Relaxed point defects in MgZn2As2 (P-3m1)

Each is one defect in a periodic cell, named by the atoms that it adds and removes. Nearby atoms may have rearranged, and its site needn't be the most stable one. Unless it was free, the lattice is the bulk crystal's, which may come from another functional.

Mg in place of one As atom (As19Mg11Zn20, charge +2, atomic moments summing to 0.4 μB), loosely relaxed in r2SCAN:
50
Lattice="6.0759 -3.5079 6.6887 8.1012 0 -6.6887 4.0506 7.0159 6.6887" pbc="T T T"
Zn 10.286 -1.097 -4.202
Zn 6.048 1.254 -2.468
Zn 10.097 1.196 -2.415
As 10.2 -1.178 -1.603
Mg 8.071 2.343 -0.613
Mg 8.108 -0.526 0.005
Mg 0.039 0.043 0.036
Mg 4.003 -0.005 -0.033
Mg 12.219 -0.03 0.004
Mg 10.632 3.695 0.061
As 6.179 1.179 1.363
As 9.986 1.237 1.366
As 8.114 4.56 1.424
As 8.183 -2.479 1.638
As 2.013 1.213 1.632
As 12.299 -2.284 1.682
As 14.142 1.031 1.743
As 12.282 4.738 1.694
Zn 10.169 -1.135 2.343
Zn 6.127 -1.172 2.387
Zn 4.09 2.307 2.369
Zn 12.122 2.32 2.39
Zn 10.085 5.844 2.399
Zn 8.065 2.33 2.58
Zn 14.219 -1.215 2.998
Zn 6.123 1.171 4.079
Zn 10.059 1.244 4.077
Zn 8.088 4.656 4.112
Zn 8.082 -2.352 4.224
Zn 4.062 4.659 4.234
Zn 12.154 4.767 4.219
Zn 14.083 1.089 4.342
As 6.06 -1.162 4.982
As 10.08 -1.078 4.965
As 4.118 2.289 5.024
As 12.064 2.418 4.976
As 10.054 5.939 5.008
As 16.177 2.284 5.134
As 8.078 2.378 5.122
As 6.086 5.842 5.055
Mg 11.706 0.324 6.601
Mg 8 -0.019 6.726
Mg 10.154 3.53 6.669
Mg 14.208 3.493 6.67
Mg 6.11 3.562 6.693
As 8.15 4.636 8.258
As 10.025 1.191 8.356
Zn 12.157 2.19 9.155
Zn 7.975 2.344 9.229
Zn 8.128 4.613 10.827

Zn in place of one As atom (As19Mg10Zn21, charge +1), relaxed in r2SCAN:
50
Lattice="6.0759 -3.5079 6.6887 8.1012 0 -6.6887 4.0506 7.0159 6.6887" pbc="T T T"
Zn 10.207 -1.175 -4.186
Zn 5.997 1.236 -2.534
Zn 10.005 1.154 -2.391
As 10.217 -1.215 -1.596
Zn 8.051 2.362 -1.498
Mg 4.031 -0.014 -0.054
Mg 8.192 -0.168 -0.032
Mg 12.232 0.008 0.021
Mg 10.268 3.579 0.044
As 6.158 1.178 1.444
As 10.072 1.208 1.52
As 8.139 -2.381 1.58
As 12.237 -2.31 1.627
As 2.108 1.122 1.563
As 8.134 4.64 1.561
As 12.217 4.685 1.632
As 14.184 1.038 1.817
Zn 6.1 -1.144 2.405
Zn 10.13 -1.137 2.417
Zn 4.103 2.295 2.428
Zn 10.118 5.842 2.447
Zn 8.079 2.34 2.523
Zn 12.142 2.318 2.457
Zn 14.289 -1.329 2.629
Zn 6.083 1.185 4.099
Zn 8.079 -2.338 4.16
Zn 10.052 1.216 4.184
Zn 4.045 4.629 4.203
Zn 8.098 4.705 4.167
Zn 12.171 4.778 4.204
Zn 14.02 1.167 4.477
As 6.089 -1.149 5.03
As 10.08 -1.112 5.027
As 12.004 2.479 5.048
As 6.058 5.856 5.034
As 10.112 5.969 5.043
As 4.056 2.289 5.065
As 16.192 2.304 5.124
As 8.045 2.398 5.119
Mg 12.104 0.138 6.575
Mg 8.061 0.003 6.744
Mg 6.06 3.549 6.681
Mg 10.116 3.535 6.7
Mg 14.145 3.49 6.654
Mg 4.102 6.998 6.693
As 10.114 1.136 8.29
As 8.135 4.62 8.27
Zn 12.147 2.283 9.126
Zn 8.082 2.299 9.221
Zn 8.153 4.635 10.846

Zn in place of one As atom (As19Mg10Zn21, charge +3), loosely relaxed in r2SCAN:
50
Lattice="6.0759 -3.5079 6.6887 8.1012 0 -6.6887 4.0506 7.0159 6.6887" pbc="T T T"
Zn 10.206 -1.17 -4.224
Zn 10.35 1.073 -2.562
Zn 6.036 1.145 -2.536
As 10.14 -1.158 -1.587
Zn 8.112 2.319 -1.417
Mg 4.069 -0.04 -0.058
Mg 0.035 -0.003 0.028
Mg 12.177 -0.005 0.012
Mg 8.071 -0.235 0.065
Mg 10.325 3.625 0.107
As 6.114 1.172 1.478
As 10.038 1.211 1.486
As 8.09 4.608 1.498
As 8.139 -2.394 1.599
As 12.228 -2.321 1.631
As 14.174 1.109 1.658
As 2.004 1.214 1.658
As 12.218 4.695 1.664
Zn 10.139 -1.143 2.389
Zn 12.112 2.318 2.408
Zn 4.099 2.353 2.425
Zn 10.095 5.822 2.423
Zn 6.104 -1.168 2.464
Zn 8.07 2.321 2.534
Zn 14.172 -1.178 2.641
Zn 6.08 1.166 4.147
Zn 8.046 4.653 4.137
Zn 8.091 -2.338 4.181
Zn 10.059 1.198 4.16
Zn 14.181 1.222 4.167
Zn 4.052 4.7 4.234
Zn 12.161 4.691 4.217
As 10.14 -1.136 5.022
As 12.12 2.302 5.018
As 10.077 5.862 5.014
As 6.079 -1.164 5.055
As 16.181 2.322 5.126
As 4.077 2.353 5.093
As 8.056 2.369 5.114
As 6.073 5.873 5.074
Mg 8.095 0.02 6.713
Mg 10.159 3.502 6.685
Mg 14.134 3.471 6.672
Mg 6.106 3.612 6.7
Mg 11.908 0.141 6.769
As 10.08 1.201 8.343
As 8.146 4.662 8.277
Zn 12.155 2.296 9.161
Zn 8.059 2.363 9.202
Zn 8.127 4.665 10.85

Zn in place of one As atom (As19Mg10Zn21, charge -1), relaxed in r2SCAN:
50
Lattice="6.0759 -3.5079 6.6887 8.1012 0 -6.6887 4.0506 7.0159 6.6887" pbc="T T T"
Zn 10.09 -1.177 -4.278
Zn 6.096 1.308 -2.694
Zn 10.077 1.178 -2.186
As 10.202 -1.25 -1.707
As 6.138 -0.965 -1.594
Zn 8.047 2.333 -1.641
Mg 8.301 -0.079 -0.056
Mg 10.025 3.436 -0.088
Mg 4.006 0.033 -0.009
Mg 12.24 -0.013 0.026
As 11.997 -2.423 1.39
As 6.129 1.176 1.465
As 12.105 4.636 1.541
As 8.068 -2.365 1.601
As 10.155 1.13 1.633
As 8.14 4.656 1.65
As 2.005 1.181 1.671
As 14.202 1.076 1.804
Zn 6.063 -1.146 2.408
Zn 10.092 -1.211 2.499
Zn 4.077 2.286 2.495
Zn 8.123 2.332 2.486
Zn 12.178 2.329 2.507
Zn 10.118 5.869 2.508
Zn 14.027 -1.32 2.558
Zn 6.159 1.211 4.07
Zn 12.127 4.784 4.115
Zn 8.1 -2.316 4.208
Zn 10.115 1.173 4.237
Zn 4.066 4.62 4.196
Zn 8.183 4.756 4.257
Zn 14.087 1.164 4.538
As 6.095 -1.107 5.027
As 6.078 5.857 5.05
As 10.131 -1.157 5.093
As 4.177 2.299 5.106
As 8.118 2.401 5.108
As 16.292 2.357 5.1
As 12.05 2.504 5.09
Mg 12.175 0.113 6.573
Mg 14.107 3.509 6.617
Mg 8.066 0.002 6.738
Mg 6.074 3.438 6.724
Mg 10.109 3.593 6.674
Mg 4.086 6.998 6.686
As 8.09 4.629 8.246
As 10.127 1.111 8.269
Zn 12.144 2.289 9.127
Zn 8.123 2.287 9.252
Zn 8.181 4.658 10.825

Zn in place of one As atom (As19Mg10Zn21, charge -3), relaxed in r2SCAN:
50
Lattice="6.0759 -3.5079 6.6887 8.1012 0 -6.6887 4.0506 7.0159 6.6887" pbc="T T T"
Zn 10.066 -1.174 -4.233
Zn 6.161 1.29 -2.36
Zn 10.019 1.276 -2.32
As 10.168 -1.184 -1.651
Zn 8.07 2.362 -1.515
Mg 10.039 3.446 -0.155
Mg 8.131 0.136 -0.13
Mg 14.166 -3.486 0.016
Mg 12.167 -0.027 0.014
Mg 4.057 0.064 0.021
As 12.076 -2.391 1.534
As 14.201 1.17 1.55
As 8.042 -2.356 1.575
As 2.035 1.143 1.601
As 10.193 1.113 1.625
As 8.128 4.671 1.599
As 12.085 4.657 1.556
As 6.075 1.142 1.673
Zn 8.144 2.321 2.409
Zn 6.032 -1.19 2.496
Zn 10.101 -1.23 2.484
Zn 4.029 2.292 2.542
Zn 12.204 2.326 2.503
Zn 10.097 5.879 2.553
Zn 14.106 -1.169 2.715
Zn 4.091 4.665 4.145
Zn 8.059 -2.336 4.169
Zn 6.119 1.163 4.237
Zn 10.204 1.175 4.208
Zn 8.138 4.707 4.184
Zn 12.141 4.755 4.165
Zn 14.241 1.05 4.349
As 8.153 2.349 5.033
As 16.305 2.392 5.038
As 6.048 -1.166 5.114
As 10.043 -1.161 5.067
As 4.125 2.357 5.107
As 12.189 2.439 5.07
As 6.09 5.853 5.065
As 10.11 5.883 5.124
Mg 12.225 -0.047 6.55
Mg 10.11 3.522 6.628
Mg 14.227 3.506 6.625
Mg 8.068 -0.035 6.685
Mg 6.082 3.469 6.668
As 10.142 1.11 8.221
As 8.069 4.656 8.249
Zn 12.147 2.304 9.116
Zn 8.103 2.296 9.161
Zn 8.115 4.685 10.835

Zn in place of one As atom (As19Mg10Zn21, charge +2, atomic moments summing to 0.5 μB), relaxed in r2SCAN:
50
Lattice="6.0759 -3.5079 6.6887 8.1012 0 -6.6887 4.0506 7.0159 6.6887" pbc="T T T"
Zn 10.217 -1.167 -4.199
Zn 6.015 1.199 -2.523
Zn 10.119 1.154 -2.449
As 10.179 -1.187 -1.594
Zn 8.067 2.338 -1.432
Mg 8.142 -0.206 0.011
Mg 0.045 -0.003 0.023
Mg 4.039 -0.022 -0.041
Mg 12.198 -0.002 0.008
Mg 10.313 3.597 0.078
As 6.144 1.17 1.456
As 10.061 1.207 1.512
As 8.116 4.623 1.523
As 8.146 -2.392 1.583
As 12.237 -2.313 1.635
As 2.049 1.176 1.631
As 14.181 1.085 1.718
As 12.22 4.698 1.652
Zn 6.112 -1.162 2.423
Zn 10.138 -1.145 2.403
Zn 4.105 2.312 2.428
Zn 12.13 2.325 2.43
Zn 10.105 5.833 2.438
Zn 8.078 2.332 2.53
Zn 14.22 -1.229 2.649
Zn 6.08 1.172 4.119
Zn 8.066 4.679 4.146
Zn 8.083 -2.34 4.162
Zn 10.059 1.207 4.175
Zn 4.051 4.656 4.219
Zn 12.158 4.738 4.217
Zn 14.113 1.178 4.286
As 6.083 -1.161 5.035
As 10.099 -1.126 5.027
As 12.073 2.387 5.028
As 10.086 5.917 5.031
As 4.069 2.314 5.074
As 16.189 2.303 5.123
As 8.047 2.382 5.115
As 6.063 5.867 5.058
Mg 8.078 0.006 6.727
Mg 12.011 0.138 6.665
Mg 10.142 3.512 6.688
Mg 14.141 3.48 6.653
Mg 6.079 3.583 6.69
As 10.102 1.162 8.316
As 8.145 4.64 8.272
Zn 12.154 2.287 9.144
Zn 8.073 2.33 9.21
Zn 8.136 4.646 10.847

Zn in place of one As atom (As19Mg10Zn21, charge -2, atomic moments summing to 0.5 μB), relaxed in r2SCAN:
50
Lattice="6.0759 -3.5079 6.6887 8.1012 0 -6.6887 4.0506 7.0159 6.6887" pbc="T T T"
Zn 10.089 -1.17 -4.266
Zn 6.142 1.311 -2.569
Zn 10.056 1.234 -2.268
As 10.185 -1.21 -1.689
Zn 8.066 2.346 -1.555
Mg 8.217 0.042 -0.085
Mg 10.046 3.438 -0.117
Mg 4.022 0.045 0.003
Mg 12.193 -0.029 0.014
As 12.025 -2.414 1.448
As 8.059 -2.358 1.575
As 10.165 1.128 1.641
As 2.016 1.169 1.63
As 6.082 1.152 1.581
As 8.126 4.641 1.625
As 12.095 4.65 1.554
As 14.195 1.109 1.686
Zn 6.052 -1.171 2.446
Zn 10.1 -1.22 2.493
Zn 4.049 2.285 2.534
Zn 8.12 2.313 2.472
Zn 12.189 2.329 2.502
Zn 10.089 5.866 2.52
Zn 14.074 -1.251 2.648
Zn 12.125 4.782 4.148
Zn 8.085 -2.326 4.169
Zn 6.145 1.193 4.155
Zn 10.15 1.174 4.239
Zn 4.083 4.639 4.178
Zn 8.159 4.733 4.224
Zn 14.168 1.11 4.44
As 10.095 -1.166 5.079
As 6.083 -1.134 5.066
As 4.156 2.325 5.122
As 8.139 2.382 5.091
As 16.303 2.382 5.07
As 12.117 2.475 5.08
As 6.079 5.859 5.055
As 10.136 5.983 5.099
Mg 12.207 0.032 6.555
Mg 14.165 3.495 6.611
Mg 6.086 -3.496 6.689
Mg 8.072 -0.014 6.71
Mg 6.075 3.452 6.703
Mg 10.115 3.573 6.65
As 8.083 4.632 8.247
As 10.138 1.103 8.251
Zn 12.145 2.297 9.117
Zn 8.114 2.278 9.206
Zn 8.158 4.676 10.827
